Relaxed structures from a DFT study of these cases:
- MoOCl4 adsorbed on a full inhibitor layer of acetic acid (bound by AcOH → C2H3O2* + ½ H2; 5.6 per nm²) on bare TiN(100)
- the reaction [C2H3O2]* + MoOCl4 → Cl* + [C2H3O2]MoOCl3* at a full inhibitor layer of acetic acid (bound by AcOH → C2H3O2* + ½ H2; 5.6 per nm²) on bare TiN(100)
- MoOCl4 adsorbed on a full inhibitor layer of acetic acid (bound by AcOH → C2H3O2* + ½ H2; 5.6 per nm²), less one molecule per cell, on bare TiN(100)

They can include metastable forms and reference structures, such as a clean host or a free molecule. Learned potentials proposed many of the starting structures, and made any amorphous part.

A slab (C20Cl4H30MoN80O21Ti80, net moment 1 μB), relaxed in r2SCAN+rVV10 with the first 80 atoms held:
236
Lattice="13.3585 0 0 0 13.3585 0 0 0 27.5" pbc="T T F"
N 0 0 6
N 6.679 0 6
Ti 4.676 0.668 6
Ti 11.355 0.668 6
N 2.672 1.336 6
N 9.351 1.336 6
Ti 0.668 2.004 6
Ti 7.347 2.004 6
N 5.343 2.672 6
N 12.023 2.672 6
Ti 3.34 3.34 6
Ti 10.019 3.34 6
N 1.336 4.008 6
N 8.015 4.008 6
Ti 6.011 4.676 6
Ti 12.691 4.676 6
N 4.008 5.343 6
N 10.687 5.343 6
Ti 2.004 6.011 6
Ti 8.683 6.011 6
N 0 6.679 6
N 6.679 6.679 6
Ti 4.676 7.347 6
Ti 11.355 7.347 6
N 2.672 8.015 6
N 9.351 8.015 6
Ti 0.668 8.683 6
Ti 7.347 8.683 6
N 5.343 9.351 6
N 12.023 9.351 6
Ti 3.34 10.019 6
Ti 10.019 10.019 6
N 1.336 10.687 6
N 8.015 10.687 6
Ti 6.011 11.355 6
Ti 12.691 11.355 6
N 4.008 12.023 6
N 10.687 12.023 6
Ti 2.004 12.691 6
Ti 8.683 12.691 6
Ti 0 0 8.112
Ti 6.679 0 8.112
N 4.676 0.668 8.112
N 11.355 0.668 8.112
Ti 2.672 1.336 8.112
Ti 9.351 1.336 8.112
N 0.668 2.004 8.112
N 7.347 2.004 8.112
Ti 5.343 2.672 8.112
Ti 12.023 2.672 8.112
N 3.34 3.34 8.112
N 10.019 3.34 8.112
Ti 1.336 4.008 8.112
Ti 8.015 4.008 8.112
N 6.011 4.676 8.112
N 12.691 4.676 8.112
Ti 4.008 5.343 8.112
Ti 10.687 5.343 8.112
N 2.004 6.011 8.112
N 8.683 6.011 8.112
Ti 0 6.679 8.112
Ti 6.679 6.679 8.112
N 4.676 7.347 8.112
N 11.355 7.347 8.112
Ti 2.672 8.015 8.112
Ti 9.351 8.015 8.112
N 0.668 8.683 8.112
N 7.347 8.683 8.112
Ti 5.343 9.351 8.112
Ti 12.023 9.351 8.112
N 3.34 10.019 8.112
N 10.019 10.019 8.112
Ti 1.336 10.687 8.112
Ti 8.015 10.687 8.112
N 6.011 11.355 8.112
N 12.691 11.355 8.112
Ti 4.008 12.023 8.112
Ti 10.687 12.023 8.112
N 2.004 12.691 8.112
N 8.683 12.691 8.112
N 0.005 0.002 10.247
Ti 4.683 0.663 10.231
Ti 11.353 0.666 10.217
Ti 0.664 2.009 10.221
Ti 7.35 1.988 10.22
Ti 3.342 3.339 10.224
Ti 10.022 3.343 10.222
Ti 6.012 4.675 10.207
Ti 12.692 4.676 10.236
Ti 2 6.01 10.226
Ti 8.682 6.007 10.217
N 6.673 6.679 10.249
Ti 11.362 7.342 10.222
Ti 4.663 7.359 10.223
Ti 0.668 8.687 10.228
Ti 7.342 8.678 10.219
Ti 3.341 10.027 10.24
Ti 10.013 10.009 10.215
Ti 6.001 11.369 10.236
Ti 12.692 11.355 10.209
Ti 2.024 12.699 10.231
Ti 8.676 12.687 10.219
N 2.676 1.341 10.264
N 9.356 1.334 10.258
N 5.347 2.669 10.257
N 12.022 2.673 10.259
N 1.337 4.008 10.26
N 8.016 4.001 10.253
N 4.006 5.348 10.252
N 10.689 5.343 10.258
N 0.002 6.68 10.26
N 2.666 8.022 10.262
N 9.351 8.007 10.253
N 12.02 9.35 10.253
N 5.342 9.358 10.263
N 1.339 10.694 10.258
N 8.009 10.683 10.255
N 4.009 12.025 10.286
N 10.683 12.018 10.251
N 6.68 13.356 10.261
N 6.013 4.679 12.231
N 12.678 11.357 12.227
Ti 13.355 0.009 12.349
N 11.366 0.636 12.282
N 4.681 0.687 12.328
N 0.644 1.995 12.285
N 7.369 1.987 12.259
N 3.374 3.357 12.291
N 10.008 3.362 12.286
N 2.016 5.991 12.29
N 8.651 5.99 12.286
N 4.658 7.379 12.286
N 11.376 7.358 12.29
N 7.355 8.641 12.268
N 0.649 8.718 12.297
N 9.988 9.993 12.27
N 6.01 11.369 12.284
N 2.025 12.716 12.292
N 8.705 12.673 12.301
Ti 9.372 1.325 12.379
Ti 2.681 1.351 12.391
Ti 5.354 2.682 12.377
Ti 12.019 2.676 12.383
Ti 1.337 4.004 12.382
Ti 8.015 4.005 12.369
N 12.691 4.676 12.364
Ti 10.689 5.347 12.375
Ti 4.009 5.352 12.36
Ti 0.005 6.682 12.38
Ti 6.666 6.668 12.358
Ti 2.657 8.032 12.382
Ti 9.342 7.987 12.365
Ti 5.344 9.354 12.375
Ti 12.014 9.354 12.367
N 3.332 10.02 12.363
Ti 1.324 10.708 12.364
Ti 8.02 10.668 12.364
Ti 10.688 12.008 12.367
Ti 6.697 0.001 12.478
Ti 4.001 12.032 12.471
O 0.094 13.08 14.343
O 9.722 1.496 14.357
O 2.504 1.68 14.371
O 11.724 2.5 14.377
O 5.674 2.89 14.357
O 1.52 3.695 14.376
O 7.717 3.806 14.366
O 4.307 5.554 14.362
O 10.483 5.649 14.373
O 6.328 6.53 14.377
O 0.323 6.849 14.379
O 9.455 7.646 14.384
O 2.331 7.852 14.39
O 5.753 9.452 14.371
O 11.756 9.635 14.372
O 7.799 10.361 14.352
O 1.029 11.045 14.352
O 10.77 11.647 14.359
O 3.978 12.036 14.472
Cl 6.883 0.016 14.709
C 6.824 9.819 14.946
C 11.111 10.571 14.935
C 0.499 12.037 14.937
C 10.715 1.998 14.958
C 2.011 2.687 14.966
C 6.719 3.283 14.953
C 5.279 6.113 14.951
C 9.924 6.619 14.961
C 1.333 7.326 14.971
H 2.486 10.287 15.659
C 4.055 11.716 15.69
H 4.081 9.62 15.833
C 3.437 10.438 16.16
H 9.723 9.853 16.299
C 6.794 3.099 16.433
C 5.153 6.318 16.429
C 9.769 6.519 16.448
C 6.971 9.566 16.412
C 10.681 10.375 16.352
C 0.354 11.989 16.42
C 10.672 2.03 16.452
C 2.002 2.662 16.458
C 1.371 7.228 16.464
H 7.621 8.692 16.521
O 4.68 12.459 16.513
H 7.265 2.128 16.614
H 8.783 6.088 16.642
H 4.565 7.228 16.581
H 10.21 2.978 16.745
H 1.902 6.305 16.716
H 12.847 12.568 16.735
H 10.053 1.221 16.834
H 1.354 1.849 16.789
H 2.999 2.421 16.827
H 0.292 10.962 16.774
H 11.677 2.002 16.868
H 5.799 3.066 16.872
H 1.647 3.605 16.864
H 7.406 3.872 16.894
H 4.611 5.491 16.886
H 10.524 5.858 16.868
H 6.126 6.455 16.896
H 0.365 7.165 16.87
H 9.809 7.502 16.913
H 1.92 8.063 16.894
H 6.017 9.351 16.886
H 11.387 9.752 16.896
H 7.446 10.42 16.892
H 10.514 11.327 16.851
H 1.242 12.444 16.871
H 3.328 10.423 17.242
Cl 7.263 12.903 17.948
Mo 5.033 12.527 18.542
Cl 2.806 13.269 18.622
O 5.007 10.969 19.102
Cl 5.413 0.552 20.355

A slab (C18Cl4H27MoN80O19Ti80), relaxed in r2SCAN+rVV10 with the first 80 atoms held:
229
Lattice="13.3585 0 0 0 13.3585 0 0 0 25" pbc="T T F"
N 0 0 6
N 6.679 0 6
Ti 4.676 0.668 6
Ti 11.355 0.668 6
N 2.672 1.336 6
N 9.351 1.336 6
Ti 0.668 2.004 6
Ti 7.347 2.004 6
N 5.343 2.672 6
N 12.023 2.672 6
Ti 3.34 3.34 6
Ti 10.019 3.34 6
N 1.336 4.008 6
N 8.015 4.008 6
Ti 6.011 4.676 6
Ti 12.691 4.676 6
N 4.008 5.343 6
N 10.687 5.343 6
Ti 2.004 6.011 6
Ti 8.683 6.011 6
N 0 6.679 6
N 6.679 6.679 6
Ti 4.676 7.347 6
Ti 11.355 7.347 6
N 2.672 8.015 6
N 9.351 8.015 6
Ti 0.668 8.683 6
Ti 7.347 8.683 6
N 5.343 9.351 6
N 12.023 9.351 6
Ti 3.34 10.019 6
Ti 10.019 10.019 6
N 1.336 10.687 6
N 8.015 10.687 6
Ti 6.011 11.355 6
Ti 12.691 11.355 6
N 4.008 12.023 6
N 10.687 12.023 6
Ti 2.004 12.691 6
Ti 8.683 12.691 6
Ti 0 0 8.112
Ti 6.679 0 8.112
N 4.676 0.668 8.112
N 11.355 0.668 8.112
Ti 2.672 1.336 8.112
Ti 9.351 1.336 8.112
N 0.668 2.004 8.112
N 7.347 2.004 8.112
Ti 5.343 2.672 8.112
Ti 12.023 2.672 8.112
N 3.34 3.34 8.112
N 10.019 3.34 8.112
Ti 1.336 4.008 8.112
Ti 8.015 4.008 8.112
N 6.011 4.676 8.112
N 12.691 4.676 8.112
Ti 4.008 5.343 8.112
Ti 10.687 5.343 8.112
N 2.004 6.011 8.112
N 8.683 6.011 8.112
Ti 0 6.679 8.112
Ti 6.679 6.679 8.112
N 4.676 7.347 8.112
N 11.355 7.347 8.112
Ti 2.672 8.015 8.112
Ti 9.351 8.015 8.112
N 0.668 8.683 8.112
N 7.347 8.683 8.112
Ti 5.343 9.351 8.112
Ti 12.023 9.351 8.112
N 3.34 10.019 8.112
N 10.019 10.019 8.112
Ti 1.336 10.687 8.112
Ti 8.015 10.687 8.112
N 6.011 11.355 8.112
N 12.691 11.355 8.112
Ti 4.008 12.023 8.112
Ti 10.687 12.023 8.112
N 2.004 12.691 8.112
N 8.683 12.691 8.112
Ti 4.676 0.672 10.216
Ti 11.353 0.669 10.246
Ti 0.659 2.006 10.232
Ti 7.362 1.994 10.224
N 5.348 2.671 10.242
Ti 3.338 3.347 10.213
Ti 10.02 3.333 10.248
Ti 6.015 4.675 10.21
Ti 12.688 4.674 10.245
Ti 2 6.013 10.225
Ti 8.685 5.999 10.225
Ti 11.36 7.344 10.228
Ti 4.666 7.357 10.221
Ti 0.665 8.69 10.224
Ti 7.347 8.674 10.221
Ti 3.342 10.022 10.228
Ti 10.013 10.011 10.219
Ti 6.013 11.353 10.215
Ti 12.689 11.361 10.219
Ti 2.008 12.7 10.218
Ti 8.685 12.69 10.234
N 0 0.003 10.265
N 2.67 1.344 10.253
N 9.357 1.332 10.257
N 12.02 2.672 10.266
N 1.333 4.009 10.261
N 8.017 4 10.263
N 4.008 5.349 10.252
N 10.688 5.34 10.268
N 0.001 6.68 10.262
N 6.676 6.677 10.251
N 2.667 8.02 10.258
N 9.351 8.006 10.256
N 5.343 9.352 10.257
N 12.02 9.352 10.259
N 1.339 10.692 10.25
N 8.014 10.683 10.252
N 4.008 12.025 10.252
N 10.684 12.02 10.256
N 6.68 13.356 10.257
N 6.008 4.675 12.234
N 6.01 11.354 12.239
N 12.691 11.359 12.247
N 11.368 0.643 12.343
N 4.664 0.703 12.273
N 0.659 1.993 12.288
N 7.352 1.972 12.279
Ti 5.348 2.671 12.349
N 3.372 3.359 12.274
N 10.007 3.352 12.341
N 2.017 5.992 12.289
N 8.651 5.988 12.296
N 4.657 7.38 12.282
N 11.378 7.364 12.288
N 7.356 8.644 12.282
N 0.653 8.721 12.289
N 9.987 9.994 12.277
N 2.039 12.713 12.27
N 8.673 12.668 12.345
Ti 9.344 1.305 12.379
Ti 2.677 1.362 12.37
Ti 12.022 2.672 12.374
Ti 1.347 4.015 12.381
Ti 8.009 3.99 12.392
N 12.698 4.687 12.353
Ti 4.015 5.348 12.36
Ti 10.678 5.342 12.396
Ti 0.003 6.683 12.38
Ti 6.673 6.669 12.358
Ti 2.666 8.031 12.375
Ti 9.34 7.997 12.374
Ti 5.342 9.357 12.372
Ti 12.02 9.365 12.38
N 3.345 10.027 12.351
Ti 1.342 10.69 12.359
Ti 8.017 10.676 12.366
Ti 4.007 12.036 12.364
Ti 10.687 12.018 12.371
Ti 0.005 13.348 12.395
Ti 6.676 13.348 12.376
O 5.613 2.817 14.336
O 1.261 10.993 14.342
O 9.431 1.308 14.411
O 2.55 1.695 14.384
O 1.591 3.724 14.362
O 7.615 3.824 14.384
O 4.313 5.571 14.369
O 10.53 5.714 14.37
O 6.317 6.58 14.368
O 0.315 6.887 14.376
O 9.489 7.7 14.38
O 2.33 7.877 14.38
O 5.693 9.519 14.382
O 11.794 9.679 14.377
O 7.722 10.476 14.354
O 10.767 11.671 14.366
O 4.276 12.266 14.361
O 0.312 13.019 14.379
O 6.292 13.246 14.363
Cl 12.03 2.701 14.837
C 5.251 6.206 14.938
C 11.141 10.61 14.947
C 0.934 12.068 14.933
C 5.231 12.869 14.941
C 2.054 2.709 14.962
C 6.591 3.342 14.952
C 10.063 6.727 14.963
C 1.312 7.4 14.963
C 6.724 9.979 14.955
Mo 10.185 1.44 15.961
C 6.507 3.375 16.443
C 5.059 6.584 16.374
C 10.238 6.805 16.445
H 4.523 7.538 16.369
H 9.93 9.679 16.358
C 6.796 9.927 16.45
C 10.744 10.408 16.372
C 1.328 12.176 16.371
C 5.067 13.178 16.394
H 4.374 0.664 16.454
C 1.959 2.706 16.454
C 1.301 7.423 16.461
H 2.31 11.721 16.491
H 11.041 7.519 16.638
H 0.963 2.331 16.711
H 7.398 9.054 16.719
H 1.322 13.21 16.701
H 6.017 0.094 16.845
H 6.994 2.474 16.831
H 5.464 3.37 16.755
H 2.041 3.72 16.84
H 7.047 4.228 16.844
H 10.507 5.834 16.849
H 1.906 6.584 16.814
H 0.29 7.303 16.84
H 1.755 8.344 16.823
H 7.303 10.814 16.829
H 10.391 11.332 16.821
H 2.706 2.053 16.9
H 4.447 5.847 16.891
H 6.014 6.722 16.873
H 9.332 7.189 16.915
H 5.806 9.815 16.886
H 11.568 9.978 16.943
H 4.608 12.338 16.912
H 0.611 11.618 16.977
Cl 11.849 0.279 17.053
Cl 8.576 0.213 17.169
Cl 9.768 3.312 17.204

A slab (C18Cl4H27MoN80O19Ti80), relaxed in r2SCAN+rVV10 with the first 80 atoms held:
229
Lattice="13.3585 0 0 0 13.3585 0 0 0 25" pbc="T T F"
N 0 0 6
N 6.679 0 6
Ti 4.676 0.668 6
Ti 11.355 0.668 6
N 2.672 1.336 6
N 9.351 1.336 6
Ti 0.668 2.004 6
Ti 7.347 2.004 6
N 5.343 2.672 6
N 12.023 2.672 6
Ti 3.34 3.34 6
Ti 10.019 3.34 6
N 1.336 4.008 6
N 8.015 4.008 6
Ti 6.011 4.676 6
Ti 12.691 4.676 6
N 4.008 5.343 6
N 10.687 5.343 6
Ti 2.004 6.011 6
Ti 8.683 6.011 6
N 0 6.679 6
N 6.679 6.679 6
Ti 4.676 7.347 6
Ti 11.355 7.347 6
N 2.672 8.015 6
N 9.351 8.015 6
Ti 0.668 8.683 6
Ti 7.347 8.683 6
N 5.343 9.351 6
N 12.023 9.351 6
Ti 3.34 10.019 6
Ti 10.019 10.019 6
N 1.336 10.687 6
N 8.015 10.687 6
Ti 6.011 11.355 6
Ti 12.691 11.355 6
N 4.008 12.023 6
N 10.687 12.023 6
Ti 2.004 12.691 6
Ti 8.683 12.691 6
Ti 0 0 8.112
Ti 6.679 0 8.112
N 4.676 0.668 8.112
N 11.355 0.668 8.112
Ti 2.672 1.336 8.112
Ti 9.351 1.336 8.112
N 0.668 2.004 8.112
N 7.347 2.004 8.112
Ti 5.343 2.672 8.112
Ti 12.023 2.672 8.112
N 3.34 3.34 8.112
N 10.019 3.34 8.112
Ti 1.336 4.008 8.112
Ti 8.015 4.008 8.112
N 6.011 4.676 8.112
N 12.691 4.676 8.112
Ti 4.008 5.343 8.112
Ti 10.687 5.343 8.112
N 2.004 6.011 8.112
N 8.683 6.011 8.112
Ti 0 6.679 8.112
Ti 6.679 6.679 8.112
N 4.676 7.347 8.112
N 11.355 7.347 8.112
Ti 2.672 8.015 8.112
Ti 9.351 8.015 8.112
N 0.668 8.683 8.112
N 7.347 8.683 8.112
Ti 5.343 9.351 8.112
Ti 12.023 9.351 8.112
N 3.34 10.019 8.112
N 10.019 10.019 8.112
Ti 1.336 10.687 8.112
Ti 8.015 10.687 8.112
N 6.011 11.355 8.112
N 12.691 11.355 8.112
Ti 4.008 12.023 8.112
Ti 10.687 12.023 8.112
N 2.004 12.691 8.112
N 8.683 12.691 8.112
Ti 4.677 0.672 10.215
Ti 11.353 0.669 10.245
Ti 0.659 2.007 10.232
Ti 7.361 1.995 10.223
N 5.348 2.671 10.243
Ti 3.339 3.347 10.214
Ti 10.021 3.333 10.247
Ti 6.015 4.675 10.209
Ti 12.688 4.674 10.245
Ti 1.999 6.012 10.225
Ti 8.685 6 10.224
Ti 11.36 7.343 10.226
Ti 4.667 7.357 10.22
Ti 0.665 8.69 10.222
Ti 7.347 8.675 10.22
Ti 3.342 10.022 10.227
Ti 10.014 10.012 10.219
N 1.338 10.692 10.25
Ti 6.012 11.354 10.214
Ti 12.688 11.361 10.217
Ti 2.007 12.7 10.216
Ti 8.684 12.69 10.233
N 0 0.003 10.265
N 2.671 1.344 10.252
N 9.356 1.332 10.258
N 12.02 2.672 10.267
N 1.333 4.009 10.263
N 8.018 4 10.262
N 4.008 5.349 10.252
N 10.688 5.34 10.268
N 0.001 6.68 10.262
N 6.677 6.678 10.251
N 2.667 8.019 10.259
N 9.351 8.006 10.256
N 5.343 9.352 10.256
N 12.02 9.352 10.258
N 8.014 10.683 10.253
N 4.008 12.025 10.253
N 10.684 12.021 10.256
N 6.681 13.356 10.257
N 6.008 4.676 12.233
N 6.009 11.355 12.239
N 12.69 11.359 12.246
N 11.368 0.644 12.344
N 4.665 0.702 12.272
N 0.659 1.993 12.288
N 7.352 1.973 12.278
N 3.373 3.359 12.275
N 10.008 3.351 12.341
N 2.018 5.992 12.291
N 8.651 5.988 12.296
N 4.658 7.38 12.281
N 11.378 7.364 12.286
N 7.355 8.645 12.282
N 0.653 8.72 12.288
N 9.988 9.994 12.277
N 2.038 12.712 12.27
N 8.673 12.668 12.345
Ti 9.344 1.306 12.381
Ti 2.678 1.36 12.368
Ti 5.351 2.673 12.351
Ti 12.021 2.672 12.376
Ti 1.349 4.012 12.386
Ti 8.011 3.991 12.39
N 12.699 4.686 12.355
Ti 4.016 5.348 12.361
Ti 10.679 5.343 12.398
Ti 0.004 6.682 12.382
Ti 6.673 6.668 12.359
Ti 2.665 8.03 12.377
Ti 9.34 7.997 12.373
Ti 5.343 9.357 12.373
Ti 12.02 9.365 12.38
N 3.345 10.028 12.352
Ti 1.342 10.691 12.359
Ti 8.015 10.675 12.367
Ti 4.008 12.035 12.366
Ti 10.687 12.017 12.373
Ti 0.006 13.347 12.397
Ti 6.675 13.348 12.38
O 5.62 2.829 14.343
O 1.256 10.988 14.341
O 9.423 1.31 14.41
O 2.555 1.681 14.377
O 1.594 3.709 14.369
O 7.623 3.836 14.379
O 4.312 5.576 14.371
O 10.531 5.721 14.373
O 6.317 6.583 14.368
O 0.314 6.889 14.378
O 9.487 7.705 14.377
O 2.329 7.878 14.381
O 5.686 9.526 14.381
O 11.791 9.677 14.379
O 7.714 10.485 14.356
O 10.764 11.668 14.366
O 4.27 12.277 14.367
O 0.303 13.013 14.381
O 6.286 13.252 14.36
Cl 12.025 2.697 14.843
C 5.247 6.217 14.938
C 11.132 10.604 14.947
C 0.912 12.054 14.938
C 5.214 12.905 14.938
C 2.058 2.69 14.963
C 6.595 3.367 14.953
C 10.065 6.735 14.963
C 1.309 7.406 14.964
C 6.709 10.003 14.956
Mo 10.164 1.456 15.965
H 4.538 7.577 16.35
H 9.897 9.675 16.334
H 4.876 1.019 16.37
C 6.507 3.438 16.442
C 5.051 6.611 16.368
C 10.25 6.822 16.443
C 10.717 10.398 16.366
C 1.263 12.14 16.388
C 5.047 13.297 16.369
C 1.967 2.667 16.455
C 1.293 7.446 16.461
C 6.754 9.991 16.453
H 2.211 11.629 16.545
H 11.096 7.491 16.62
H 0.962 2.313 16.708
H 5.464 3.484 16.75
H 1.301 13.173 16.719
H 7.079 4.279 16.825
H 1.937 6.644 16.828
H 0.287 7.286 16.841
H 1.702 8.393 16.811
H 7.281 9.083 16.761
H 7.318 10.849 16.817
H 10.365 11.322 16.814
H 4.199 12.794 16.824
H 2.7 1.989 16.884
H 6.956 2.527 16.853
H 2.073 3.673 16.856
H 10.47 5.844 16.858
H 4.419 5.893 16.887
H 6.005 6.733 16.876
H 9.372 7.265 16.914
H 5.75 9.965 16.871
H 11.528 9.958 16.945
H 5.97 13.126 16.921
Cl 11.81 0.267 17.046
H 0.493 11.627 16.968
Cl 8.536 0.252 17.171
Cl 9.772 3.333 17.209

A slab (C18Cl4H27MoN80O19Ti80), relaxed in r2SCAN+rVV10 with the first 80 atoms held:
229
Lattice="13.3585 0 0 0 13.3585 0 0 0 25" pbc="T T F"
N 0 0 6
N 6.679 0 6
Ti 4.676 0.668 6
Ti 11.355 0.668 6
N 2.672 1.336 6
N 9.351 1.336 6
Ti 0.668 2.004 6
Ti 7.347 2.004 6
N 5.343 2.672 6
N 12.023 2.672 6
Ti 3.34 3.34 6
Ti 10.019 3.34 6
N 1.336 4.008 6
N 8.015 4.008 6
Ti 6.011 4.676 6
Ti 12.691 4.676 6
N 4.008 5.343 6
N 10.687 5.343 6
Ti 2.004 6.011 6
Ti 8.683 6.011 6
N 0 6.679 6
N 6.679 6.679 6
Ti 4.676 7.347 6
Ti 11.355 7.347 6
N 2.672 8.015 6
N 9.351 8.015 6
Ti 0.668 8.683 6
Ti 7.347 8.683 6
N 5.343 9.351 6
N 12.023 9.351 6
Ti 3.34 10.019 6
Ti 10.019 10.019 6
N 1.336 10.687 6
N 8.015 10.687 6
Ti 6.011 11.355 6
Ti 12.691 11.355 6
N 4.008 12.023 6
N 10.687 12.023 6
Ti 2.004 12.691 6
Ti 8.683 12.691 6
Ti 0 0 8.112
Ti 6.679 0 8.112
N 4.676 0.668 8.112
N 11.355 0.668 8.112
Ti 2.672 1.336 8.112
Ti 9.351 1.336 8.112
N 0.668 2.004 8.112
N 7.347 2.004 8.112
Ti 5.343 2.672 8.112
Ti 12.023 2.672 8.112
N 3.34 3.34 8.112
N 10.019 3.34 8.112
Ti 1.336 4.008 8.112
Ti 8.015 4.008 8.112
N 6.011 4.676 8.112
N 12.691 4.676 8.112
Ti 4.008 5.343 8.112
Ti 10.687 5.343 8.112
N 2.004 6.011 8.112
N 8.683 6.011 8.112
Ti 0 6.679 8.112
Ti 6.679 6.679 8.112
N 4.676 7.347 8.112
N 11.355 7.347 8.112
Ti 2.672 8.015 8.112
Ti 9.351 8.015 8.112
N 0.668 8.683 8.112
N 7.347 8.683 8.112
Ti 5.343 9.351 8.112
Ti 12.023 9.351 8.112
N 3.34 10.019 8.112
N 10.019 10.019 8.112
Ti 1.336 10.687 8.112
Ti 8.015 10.687 8.112
N 6.011 11.355 8.112
N 12.691 11.355 8.112
Ti 4.008 12.023 8.112
Ti 10.687 12.023 8.112
N 2.004 12.691 8.112
N 8.683 12.691 8.112
Ti 4.677 0.672 10.217
Ti 11.359 0.673 10.248
Ti 0.652 2.01 10.228
Ti 7.361 1.994 10.224
N 5.349 2.67 10.247
Ti 3.343 3.345 10.213
Ti 10.033 3.326 10.235
Ti 6.013 4.673 10.205
Ti 12.69 4.672 10.228
N 4.008 5.349 10.249
Ti 2 6.017 10.222
Ti 8.682 5.997 10.217
N 6.675 6.677 10.248
Ti 11.361 7.344 10.224
Ti 4.665 7.356 10.217
Ti 0.664 8.697 10.228
Ti 7.346 8.676 10.22
Ti 3.335 10.026 10.229
Ti 10.013 10.012 10.236
Ti 6.01 11.353 10.214
Ti 12.692 11.36 10.224
Ti 2.005 12.7 10.225
Ti 8.682 12.683 10.239
N 0 0.003 10.263
N 2.67 1.344 10.256
N 9.358 1.326 10.262
N 12.023 2.673 10.269
N 1.338 4.01 10.26
N 8.021 3.996 10.256
N 10.688 5.34 10.258
N 0.002 6.683 10.262
N 2.666 8.022 10.257
N 9.351 8.006 10.253
N 5.339 9.352 10.252
N 12.018 9.353 10.258
N 1.337 10.695 10.26
N 8.013 10.681 10.255
N 4.006 12.026 10.256
N 10.685 12.021 10.269
N 6.68 13.355 10.253
N 6.013 4.673 12.234
N 6.003 11.352 12.238
N 4.665 0.704 12.278
N 0.659 2.001 12.276
N 7.358 1.97 12.28
N 10.01 3.335 12.323
N 3.381 3.359 12.27
N 12.706 4.704 12.312
N 2.02 5.996 12.287
N 8.649 5.976 12.269
N 4.658 7.377 12.279
N 11.373 7.355 12.291
N 7.349 8.643 12.279
N 0.655 8.723 12.297
N 9.986 10.002 12.326
N 12.681 11.358 12.26
Ti 10.684 11.999 12.343
N 2.035 12.718 12.283
N 8.671 12.656 12.336
Ti 13.347 0 12.392
N 11.368 0.655 12.361
Ti 9.364 1.299 12.362
Ti 2.686 1.358 12.372
Ti 5.357 2.678 12.358
Ti 1.357 4.021 12.375
Ti 8.012 3.989 12.375
Ti 10.689 5.341 12.372
Ti 4.019 5.353 12.356
Ti 0.003 6.688 12.388
Ti 6.67 6.667 12.354
Ti 2.658 8.033 12.377
Ti 9.342 7.988 12.354
Ti 5.333 9.349 12.362
Ti 12.019 9.364 12.36
N 3.338 10.031 12.354
Ti 1.333 10.704 12.386
Ti 8.002 10.67 12.371
Ti 4.011 12.035 12.371
Ti 6.677 13.349 12.366
Ti 12.027 2.683 12.5
O 10.46 5.624 14.346
O 6.316 13.236 14.349
O 2.552 1.694 14.375
O 5.675 2.812 14.368
O 1.654 3.748 14.351
O 7.672 3.832 14.369
O 4.318 5.552 14.362
O 6.325 6.557 14.369
O 0.319 6.887 14.373
O 9.348 7.562 14.354
O 2.332 7.878 14.382
O 5.643 9.493 14.366
O 11.752 9.594 14.397
O 7.652 10.488 14.373
O 1.251 11.061 14.376
O 4.298 12.266 14.381
O 0.218 13.046 14.376
Cl 12.093 2.915 14.726
O 10.878 11.635 14.677
Cl 9.283 1.021 14.858
C 5.273 6.148 14.942
C 9.816 6.536 14.933
C 0.925 12.15 14.938
C 5.275 12.843 14.948
C 2.087 2.725 14.954
C 6.697 3.275 14.957
C 1.31 7.411 14.965
C 6.651 9.977 14.958
C 11.004 10.372 15.021
H 9.379 9.236 15.559
C 10.133 9.818 16.09
H 2.436 12.93 16.095
C 1.477 12.441 16.289
Mo 10.795 13.082 16.302
C 2.001 2.727 16.445
C 6.772 3.135 16.444
C 5.122 6.424 16.406
C 9.611 6.369 16.406
C 5.192 13.111 16.418
H 4.716 0.731 16.531
H 4.597 7.38 16.492
C 1.273 7.457 16.46
C 6.668 9.927 16.455
H 9.311 5.339 16.598
O 11.829 0.945 16.681
H 7.329 2.217 16.656
H 0.971 2.46 16.705
H 10.707 9.146 16.722
H 9.647 10.574 16.697
H 2.193 3.727 16.83
H 1.642 6.498 16.835
H 8.878 7.073 16.79
H 0.249 7.583 16.807
H 1.911 8.254 16.834
H 7.181 9.007 16.751
H 5.653 9.891 16.844
H 1.65 11.523 16.845
H 0.831 13.118 16.84
H 2.676 1.997 16.885
H 5.777 3.053 16.877
H 7.324 3.963 16.883
H 4.514 5.658 16.883
H 6.091 6.515 16.89
H 10.566 6.523 16.912
H 7.223 10.768 16.867
H 4.575 12.369 16.921
H 6.189 13.165 16.853
Cl 12.003 11.509 17.64
Cl 9.016 13.032 17.799
